Relaxed structures: P63/mmc Ta2GaC(0001) on Fm-3m TiC(100)

8 cells of Ta2GaC(0001) on 7 of TiC(100), with [11-20] along [011]; the film is strained by −0.2% and −1.2% in the plane and +0.7% along its normal. The learned potential PET-MAD placed the film on the substrate, for up to three pairs of terminations. DFT then relaxed up to 6 Å on each side of the interface, with the rest of the substrate held and the rest of the film rigid, and the same atoms of each slab alone.

The interface (58 C, 16 Ga, 32 Ta and 42 Ti atoms), relaxed in r2SCAN+rVV10:
148
Lattice="3.0589 0 0 0 21.4123 0 0 0 38.4" pbc="T T F"
C 3.058 0 6.926
C 3.058 3.059 6.926
C 3.058 6.118 6.926
C 3.058 9.177 6.926
C 3.058 12.236 6.926
C 3.058 15.294 6.926
C 3.058 18.353 6.926
Ti 1.528 1.53 7.026
Ti 1.528 4.589 7.026
Ti 1.528 7.648 7.026
Ti 1.528 10.707 7.026
Ti 1.528 13.766 7.026
Ti 1.528 16.825 7.026
Ti 1.528 19.884 7.026
Ti 3.058 0.002 9.115
C 1.528 1.529 9.099
Ti 3.058 3.061 9.115
C 1.528 4.588 9.099
Ti 3.058 6.12 9.115
C 1.528 7.647 9.099
Ti 3.058 9.178 9.115
C 1.528 10.706 9.099
Ti 3.058 12.237 9.115
C 1.528 13.764 9.099
Ti 3.058 15.296 9.115
C 1.528 16.823 9.099
Ti 3.058 18.355 9.115
C 1.528 19.882 9.099
C 3.059 -0.001 11.252
Ti 1.528 1.532 11.26
C 3.059 3.058 11.252
Ti 1.528 4.591 11.26
C 3.059 6.117 11.252
Ti 1.528 7.649 11.26
C 3.059 9.176 11.252
Ti 1.528 10.708 11.26
C 3.059 12.235 11.252
Ti 1.528 13.767 11.26
C 3.059 15.294 11.252
Ti 1.528 16.826 11.26
C 3.059 18.353 11.252
Ti 1.528 19.885 11.26
Ti 3.058 3.066 13.413
C 1.529 4.591 13.419
Ti 3.058 6.11 13.378
C 1.529 7.655 13.408
Ti 3.058 9.193 13.373
C 1.529 10.707 13.401
Ti 3.058 12.223 13.377
C 1.529 13.759 13.414
Ti 3.058 15.297 13.389
C 1.529 16.826 13.426
Ti 3.058 18.352 13.419
Ti 3.058 21.408 13.425
C 1.529 1.523 13.479
C 1.529 19.891 13.483
Ti 1.529 7.681 15.439
Ti 1.529 4.629 15.533
Ti 1.529 10.696 15.515
Ti 1.529 13.735 15.47
Ti 1.529 16.775 15.543
Ti 1.529 1.545 15.551
C 3.058 3.073 15.622
C 3.058 6.173 15.554
C 3.058 9.173 15.564
C 3.058 12.227 15.559
C 3.058 15.243 15.559
C 3.058 18.341 15.633
Ti 1.529 19.88 15.583
C 3.058 0.006 15.753
Ti 3.058 6.209 17.582
Ti 3.058 9.252 17.627
Ti 3.058 12.171 17.593
Ti 3.058 15.193 17.609
Ti 0 3.295 17.666
C 1.529 4.733 17.746
C 1.529 10.687 17.745
Ti 3.058 18.145 17.665
C 1.529 16.684 17.761
Ti 3.058 0.001 17.874
C 1.529 13.69 18.144
C 1.529 7.637 18.31
C 1.529 19.813 18.435
C 1.529 1.62 18.535
Ta 1.529 5.221 19.949
Ta 3.058 7.934 20.036
Ta 1.529 10.729 19.954
Ta 3.058 13.506 20.02
Ta 1.529 16.257 19.959
Ta 3.058 2.452 20.143
Ta 1.529 0.003 20.224
Ta 3.058 18.959 20.161
C 1.529 8.941 21.232
C 3.058 11.629 21.242
C 1.529 14.389 21.244
C 1.529 3.519 21.298
C 3.059 6.169 21.255
C 3.058 17.039 21.291
C 3.058 0.868 21.499
C 1.529 19.651 21.495
Ta 3.059 4.459 22.527
Ta 1.529 7.111 22.505
Ta 0 9.819 22.491
Ta 1.529 12.51 22.494
Ta 0 15.205 22.504
Ta 1.529 17.83 22.594
Ta 1.529 1.82 22.653
Ta 3.059 20.532 22.674
Ga 1.529 0.029 24.73
Ga 3.058 2.706 24.73
Ga 1.529 5.382 24.73
Ga 3.058 8.059 24.73
Ga 1.529 10.735 24.73
Ga 3.058 13.412 24.73
Ga 1.529 16.088 24.73
Ga 3.058 18.765 24.73
Ta 1.53 1.8 26.895
Ta 0.001 4.477 26.895
Ta 1.53 7.153 26.895
Ta 0.001 9.83 26.895
Ta 1.53 12.506 26.895
Ta 0.001 15.183 26.895
Ta 1.53 17.86 26.895
Ta 0.001 20.536 26.895
C 0.003 0.905 28.162
C 1.533 3.581 28.162
C 0.003 6.258 28.162
C 1.533 8.934 28.162
C 0.003 11.611 28.162
C 1.533 14.288 28.162
C 0.003 16.964 28.162
C 1.533 19.641 28.162
Ta 1.533 0.011 29.41
Ta 0.004 2.687 29.41
Ta 1.533 5.364 29.41
Ta 0.004 8.04 29.41
Ta 1.533 10.717 29.41
Ta 0.004 13.393 29.41
Ta 1.533 16.07 29.41
Ta 0.004 18.747 29.41
Ga 1.531 1.796 31.548
Ga 0.001 4.472 31.548
Ga 1.531 7.149 31.548
Ga 0.001 9.825 31.548
Ga 1.531 12.502 31.548
Ga 0.001 15.178 31.548
Ga 1.531 17.855 31.548
Ga 0.001 20.531 31.548

The strained slab of P63/mmc Ta2GaC(0001) alone (16 C, 16 Ga and 32 Ta atoms), relaxed in r2SCAN+rVV10:
64
Lattice="3.0589 0 0 0 21.4123 0 0 0 25.6" pbc="T T F"
Ta 1.525 0.004 7.115
Ta 3.054 2.681 7.115
Ta 1.525 5.358 7.115
Ta 3.054 8.034 7.115
Ta 1.525 10.711 7.115
Ta 3.054 13.387 7.115
Ta 1.525 16.064 7.115
Ta 3.054 18.74 7.115
C 3.054 0.895 8.299
C 1.525 3.572 8.299
C 3.054 6.248 8.299
C 1.525 8.925 8.299
C 3.054 11.601 8.299
C 1.525 14.278 8.299
C 3.054 16.954 8.299
C 1.525 19.631 8.299
Ta 1.525 1.788 9.554
Ta 3.054 4.464 9.554
Ta 1.525 7.141 9.554
Ta 3.054 9.818 9.554
Ta 1.525 12.494 9.554
Ta 3.054 15.171 9.554
Ta 1.525 17.847 9.554
Ta 3.054 20.524 9.554
Ga 1.524 0.019 11.731
Ga 3.054 2.696 11.731
Ga 1.524 5.372 11.731
Ga 3.054 8.049 11.731
Ga 1.524 10.726 11.731
Ga 3.054 13.402 11.731
Ga 1.524 16.078 11.731
Ga 3.054 18.755 11.731
Ta 1.526 1.79 13.895
Ta 3.055 4.467 13.895
Ta 1.526 7.143 13.895
Ta 3.055 9.82 13.895
Ta 1.526 12.497 13.895
Ta 3.055 15.173 13.895
Ta 1.526 17.85 13.895
Ta 3.055 20.526 13.895
C 3.057 0.895 15.163
C 1.528 3.572 15.163
C 3.057 6.248 15.163
C 1.528 8.925 15.163
C 3.057 11.601 15.163
C 1.528 14.278 15.163
C 3.057 16.954 15.163
C 1.528 19.631 15.163
Ta 1.529 0.001 16.411
Ta 3.058 2.677 16.411
Ta 1.529 5.354 16.411
Ta 3.058 8.031 16.411
Ta 1.529 10.707 16.411
Ta 3.058 13.384 16.411
Ta 1.529 16.06 16.411
Ta 3.058 18.737 16.411
Ga 1.526 1.786 18.549
Ga 3.055 4.462 18.549
Ga 1.526 7.139 18.549
Ga 3.055 9.815 18.549
Ga 1.526 12.492 18.549
Ga 3.055 15.168 18.549
Ga 1.526 17.845 18.549
Ga 3.055 20.522 18.549
